Relaxed crystal structures

Cs2EuO2 (P-1), relaxed in r2SCAN:
{"group": "P-1", "cell": {"a": 6.854, "b": 11.464, "c": 19.875, "alpha": 96.45, "beta": 93.13, "gamma": 94.95}, "sites": [["Cs", "2i", 0.091, 0.0941, 0.4309], ["Cs", "2i", 0.2007, 0.2238, 0.2767], ["Cs", "2i", 0.2056, 0.2427, 0.7185], ["Cs", "2i", 0.1877, 0.2736, 0.9985], ["Cs", "2i", 0.2734, 0.5838, 0.2554], ["Cs", "2i", 0.2608, 0.6027, 0.7517], ["Cs", "2i", 0.3776, 0.9332, 0.2334], ["Cs", "2i", 0.3935, 0.3969, 0.5637], ["Eu", "2i", 0.0676, 0.4414, 0.4174], ["Eu", "2i", 0.1337, 0.7516, 0.4203], ["Eu", "2i", 0.3776, 0.7504, 0.5876], ["Eu", "2i", 0.4383, 0.06, 0.5824], ["O", "2i", 0.0091, 0.4192, 0.6531], ["O", "2i", 0.1171, 0.708, 0.6496], ["O", "2i", 0.1389, 0.1428, 0.5855], ["O", "2i", 0.1583, 0.6143, 0.4999], ["O", "2i", 0.35, 0.8827, 0.5003], ["O", "2i", 0.3694, 0.3695, 0.3966], ["O", "2i", 0.3784, 0.7875, 0.3447], ["O", "2i", 0.475, 0.0811, 0.3502]]}

Cs2EuO2 (P-3m1), relaxed in r2SCAN:
{"group": "P-3m1", "cell": {"a": 3.759, "c": 12.037}, "sites": [["Eu", "1a", 0, 0, 0], ["O", "2d", "1/3", "2/3", 0.1037], ["Cs", "2d", "2/3", "1/3", 0.2632]]}

Cs2EuO2 (Pbcn), relaxed in r2SCAN:
{"group": "Pbcn", "cell": {"a": 11.395, "b": 6.865, "c": 6.794}, "sites": [["Eu", "4c", 0, 0.0284, 0.25], ["O", "8d", 0.0971, 0.171, 0.975], ["Cs", "8d", 0.3401, 0.0986, 0.098]]}

Cs2EuO2 (P-1), relaxed in r2SCAN:
{"group": "P-1", "cell": {"a": 6.245, "b": 6.246, "c": 20.432, "alpha": 84.14, "beta": 92.85, "gamma": 119.91}, "sites": [["Eu", "1a", 0, 0, 0], ["Eu", "2i", 0.3362, 0.6637, 0], ["O", "2i", 0.3331, 0.9697, 0.0577], ["O", "2i", -0.0111, 0.3141, 0.0577], ["O", "2i", 0.677, 0.6578, 0.0574], ["Cs", "2i", 0.6673, 0.9499, 0.1563], ["Cs", "2i", 0.0017, 0.6154, 0.1564], ["Cs", "2i", 0.3338, 0.2009, 0.3995]]}

Cs2EuO2 (P-1), relaxed in r2SCAN:
{"group": "P-1", "cell": {"a": 6.961, "b": 6.548, "c": 15.235, "alpha": 81.35, "beta": 77.82, "gamma": 62.29}, "sites": [["Eu", "2i", 0.0796, 0.9463, 0.1091], ["Eu", "2i", 0.8354, 0.5674, 0.1091], ["O", "2i", -0.0368, 0.2682, 0], ["O", "2i", 0.0098, 0.2424, 0.2032], ["O", "2i", 0.8334, 0.8286, 0.2035], ["O", "2i", 0.4525, 0.7149, 0.1206], ["Cs", "2i", 0.4669, 0.2625, 0.0865], ["Cs", "2i", 0.3888, 0.8652, 0.2901], ["Cs", "2i", 0.0389, 0.4991, 0.3336], ["Cs", "2i", 0.709, 0.1616, 0.3376]]}

Cs2EuO2 (P-1), relaxed in r2SCAN:
{"group": "P-1", "cell": {"a": 4.657, "b": 6.908, "c": 23.383, "alpha": 92.17, "beta": 92.78, "gamma": 70.35}, "sites": [["Cs", "1d", 0.5, 0, 0], ["Cs", "1h", 0.5, 0.5, 0.5], ["Cs", "2i", 0.0799, 0.5027, 0.828], ["Cs", "2i", 0.2474, 0.884, 0.2605], ["Cs", "2i", 0.4546, 0.6758, 0.6698], ["Eu", "2i", 0.1327, 0.2973, 0.6213], ["Eu", "2i", 0.2076, 0.0579, 0.4454], ["O", "2i", 0.0374, 0.3792, 0.4102], ["O", "2i", 0.1301, 0.3567, 0.718], ["O", "2i", 0.2499, 0.0235, 0.5463], ["O", "2i", 0.3239, 0.7894, 0.3797]]}
